Relaxed structures from a DFT study of interstitial N in a stack of amorphous Al2O3 between TiN(001) electrodes with 5.2 more O per nm²

They can include metastable forms and reference structures, such as a clean host or a free molecule. Learned potentials proposed many of the starting structures, and made any amorphous part.

A periodic cell (Al68N65O114Ti65), relaxed in r2SCAN:
312
Lattice="10.79 0 0 0 10.79 0 0.1492 -0.0123 27.499" pbc="T T T"
N 0.966 0.539 0.145
N 9.317 2.166 0.144
N 6.79 3.818 0.141
Ti 8.841 4.186 0.061
N 0.169 4.609 0.107
Ti 2.298 5.026 0.089
N 4.322 5.463 0.096
N 8.485 6.349 0.114
Ti 10.625 6.86 0.082
Ti 8.058 8.465 0.081
N 5.15 1.321 0.153
N 2.663 2.976 0.152
N 1.833 7.157 0.247
N 5.943 7.954 0.197
N 10.12 8.839 0.201
N 3.493 9.614 0.213
N 7.627 10.465 0.152
N 8.872 4.23 2.14
N 9.707 0.1 2.233
Ti 0.98 0.535 2.247
N 3.07 0.916 2.216
Ti 5.145 1.341 2.223
N 7.218 1.749 2.215
Ti 9.299 2.143 2.208
N 0.584 2.578 2.206
Ti 2.679 2.97 2.228
N 4.729 3.4 2.243
Ti 6.782 3.794 2.2
Ti 0.172 4.604 2.189
N 2.245 5.057 2.199
Ti 4.329 5.463 2.24
N 6.389 5.892 2.167
Ti 8.452 6.316 2.197
N 10.542 6.731 2.21
N 3.901 7.549 2.23
Ti 5.92 7.978 2.232
N 8.042 8.401 2.191
N 1.412 9.236 2.237
Ti 3.49 9.639 2.247
N 5.558 10.053 2.216
Ti 7.628 10.492 2.237
Ti 1.866 7.16 2.272
Ti 10.132 8.864 2.277
N 0.99 0.506 4.342
N 5.145 1.333 4.331
N 9.295 2.167 4.347
N 2.658 2.991 4.335
N 6.803 3.823 4.348
Ti 8.879 4.246 4.261
N 0.163 4.654 4.34
Ti 2.243 5.057 4.315
Ti 6.396 5.878 4.327
N 8.461 6.315 4.329
N 5.976 7.967 4.338
Ti 8.05 8.387 4.31
Ti 1.399 9.22 4.349
N 3.485 9.63 4.344
N 7.636 10.469 4.342
Ti 9.699 0.096 4.378
Ti 3.078 0.928 4.363
Ti 7.217 1.762 4.382
Ti 0.571 2.588 4.398
Ti 4.733 3.41 4.372
N 4.319 5.476 4.356
Ti 10.535 6.719 4.362
N 1.825 7.141 4.358
Ti 3.896 7.541 4.377
N 10.121 8.808 4.355
Ti 5.573 10.049 4.356
Ti 1.011 0.465 6.449
Ti 5.129 1.315 6.418
Ti 2.631 3.011 6.439
N 8.878 4.243 6.384
Ti 5.997 7.981 6.427
Ti 10.106 8.791 6.445
Ti 3.483 9.618 6.425
Ti 7.638 10.448 6.442
N 9.715 0.085 6.51
N 3.067 0.91 6.498
N 7.223 1.748 6.499
Ti 9.302 2.217 6.507
N 0.581 2.592 6.49
N 4.724 3.4 6.491
Ti 6.862 3.833 6.541
Ti 0.103 4.678 6.524
N 2.245 5.074 6.468
Ti 4.331 5.482 6.484
N 6.398 5.888 6.494
Ti 8.455 6.278 6.472
N 10.519 6.733 6.527
Ti 1.825 7.145 6.457
N 3.912 7.55 6.506
N 8.047 8.401 6.453
N 1.404 9.205 6.474
N 5.562 10.042 6.481
N 1.022 0.464 8.5
N 5.133 1.322 8.527
Ti 0.649 2.659 8.546
N 2.649 2.989 8.52
N 6.699 3.77 8.516
N 4.34 5.49 8.542
N 8.409 6.474 8.476
N 1.822 7.132 8.492
N 6.003 7.962 8.518
N 3.487 9.613 8.514
N 7.631 10.462 8.52
Ti 7.183 1.719 8.583
N 9.339 2.091 8.569
N 0.283 4.718 8.556
Ti 10.393 6.733 8.632
N 10.096 8.787 8.583
Ti 9.787 0.012 8.709
Ti 3.05 0.852 8.701
Ti 4.671 3.321 8.683
Ti 6.532 5.883 8.697
Ti 3.959 7.604 8.669
Ti 5.544 10.057 8.745
Ti 2.212 5.151 8.781
Ti 1.428 9.158 8.832
Ti 7.968 8.452 8.869
O 7.349 1.921 10.504
Ti 9.427 2.268 10.509
O 0.52 2.589 10.526
O 4.855 3.585 10.549
O 2.539 5.199 10.549
O 6.309 5.581 10.534
O 3.959 7.328 10.545
O 1.559 8.971 10.541
O 5.468 9.959 10.543
O 9.842 0.37 10.555
O 3.079 0.927 10.62
Al 6.775 3.771 10.846
O 8.639 4.098 10.813
Al 4.439 5.534 10.759
O 9.948 6.768 10.798
O 7.833 8.533 10.777
Al 9.887 5.144 11.339
Al 1.887 1.923 11.594
Al 2.665 8.101 11.572
Al 4.316 0.152 11.762
Al 9.191 8.046 11.824
Al 6.763 9.594 11.922
Al 7.264 1.405 12.335
O 2.653 3.34 12.251
Al 10.028 0.096 12.439
O 9.053 2.038 12.429
Al 2.094 5.025 12.351
O 3.578 9.389 12.38
O 8.206 10.549 12.425
O 5.929 0.277 12.544
O 6.367 3.054 12.511
O 0.28 4.703 12.465
O 4.363 5.237 12.522
O 10.424 9.114 12.501
O 2.018 6.827 12.575
O 0.996 0.878 12.672
Al 4.477 3.281 12.688
O 4.017 1.48 12.975
O 6.023 8.526 13.217
O 8.614 7.745 13.497
Al 4.387 8.764 13.826
Al 9.297 2.495 14.113
Al 10.424 8.347 14.143
O 8.971 4.293 14.205
O 10.042 0.533 14.271
Al 10.833 4.653 14.348
O 1.974 4.96 14.333
Al 4.817 5.633 14.297
O 10.726 6.556 14.435
O 3.841 7.184 14.422
O 1.463 8.645 14.416
Al 0.971 1.266 14.475
O 0.172 2.851 14.536
O 4.442 3.853 14.496
O 6.552 6.098 14.472
Al 1.966 6.879 14.453
Al 7.116 7.949 14.507
Al 4.026 1.056 14.694
O 2.571 2.016 14.926
O 3.843 10.066 14.941
O 7.987 1.627 14.953
Al 7.837 5.144 15.232
Al 2.847 3.697 15.282
O 7.392 9.711 15.295
Al 8.837 10.706 15.394
O 9.856 9.068 15.67
Al 2.263 9.547 15.66
O 1.333 0.193 15.896
O 5.215 1.491 15.924
Al 6.762 2.282 15.962
O 6.998 3.979 16.244
O 1.527 6.846 16.217
O 6.1 7.943 16.171
O 10.714 4.712 16.328
O 8.689 6.332 16.285
Al 10.542 6.461 16.264
O 4.373 5.529 16.502
O 2.361 3.71 17.025
Al 6.893 9.35 16.956
O 8.892 0.118 17.23
Al 5.466 6.67 17.162
O 2.784 8.826 17.213
Al 0.618 3.645 17.507
Al 9.793 9.247 17.455
Al 1.317 0.701 17.64
O 10.809 1.976 17.552
O 6.976 1.909 17.72
O 3.288 0.876 17.807
Al 5.103 1.427 17.812
Al 1.71 7.441 17.827
O 10.507 7.468 17.838
Al 3.618 4.698 17.898
O 8.14 8.512 17.933
Al 8.293 6.737 17.979
O 0.541 9.896 18.027
O 5.66 10.202 17.968
Al 6.874 3.852 18.132
O 6.752 5.854 18.116
O 4.878 3.339 18.163
Al 4.139 9.248 18.209
Al 9.005 1.682 18.26
O 8.731 3.542 18.358
O 2.361 5.909 18.494
O 4.737 7.593 18.491
O 0.383 3.975 19.315
O 1.473 0.723 19.54
O 9.184 6.162 19.463
Al 3.205 1.025 19.603
O 1.423 7.868 19.63
O 5.035 1.27 19.738
Al 9.454 4.407 19.69
O 4.323 5.275 19.779
Al 0.929 9.798 19.782
O 3.738 9.907 19.813
O 6.627 3.792 19.895
Al 10.435 7.43 19.9
O 9.2 1.235 20.028
Al 4.864 3.355 20.132
Al 5.277 6.897 20.099
O 9.985 9.211 20.084
O 3.067 2.776 20.172
Al 2.758 6.286 20.177
Al 5.644 10.313 20.256
O 6.206 8.528 20.381
Al 1.531 3.483 20.621
Al 8.827 10.342 21.008
O 3.75 7.473 21.084
O 7.097 0.167 21.19
O 1.861 5.148 21.206
O 8.909 3.892 21.31
O 6.544 6.205 21.265
O 1.662 9.79 21.419
Al 6.911 4.389 21.527
Al 9.637 2.125 21.641
O 10.639 6.859 21.641
Al 3.382 9.178 21.616
O 0.558 2.675 21.845
Al 6.969 7.855 21.816
O 5.344 3.463 21.92
O 4.89 10.104 21.939
O 8.486 8.702 22.038
O 9.893 0.332 22.244
Al 0.934 5.767 22.539
Al 6.031 0.405 22.695
Al 0.663 10.455 22.734
Al 9.747 7.801 22.871
O 7.289 4.639 23.277
O 4.718 1.379 23.442
O 9.035 2.45 23.396
O 2.757 3.518 23.449
O 1.627 0.927 23.524
Al 4.499 3.329 23.533
O 6.414 7.741 23.515
O 0.229 8.878 23.494
O 3.029 9.44 23.477
Al 1.238 2.72 23.612
O 0.143 4.568 23.609
O 2.004 6.725 23.574
Al 9.011 4.321 23.654
O 9.018 6.455 23.729
O 4.683 5.29 23.799
O 7.335 10.633 23.807
Al 3.296 0.384 23.991
Al 6.283 5.952 23.973
Al 1.823 8.375 24.225
Al 8.533 1.078 24.438
Al 3.24 5.861 24.569
Al 6.958 9.049 24.641
O 0.689 2.87 25.437
O 4.868 3.314 25.402
O 9.718 0.248 25.459
O 9.205 4.533 25.518
Al 0.333 4.757 25.506
Al 8.751 6.469 25.518
O 3.777 7.295 25.519
O 7.455 1.819 25.611
O 6.905 6.015 25.622
O 8.232 8.29 25.625
O 5.677 9.717 25.621
O 3.25 0.757 25.677
O 2.138 5.087 25.7
O 10.637 6.561 25.759
O 1.574 9.092 25.759
Ti 4.886 3.36 27.109
Ti 9.855 0.094 27.213
Ti 7.335 1.724 27.334
Ti 0.749 2.499 27.263
Ti 3.989 7.538 27.264
Ti 3.243 0.904 27.388
Ti 5.659 9.997 27.356
Ti 6.473 5.897 27.47
Ti 1.565 9.259 27.473
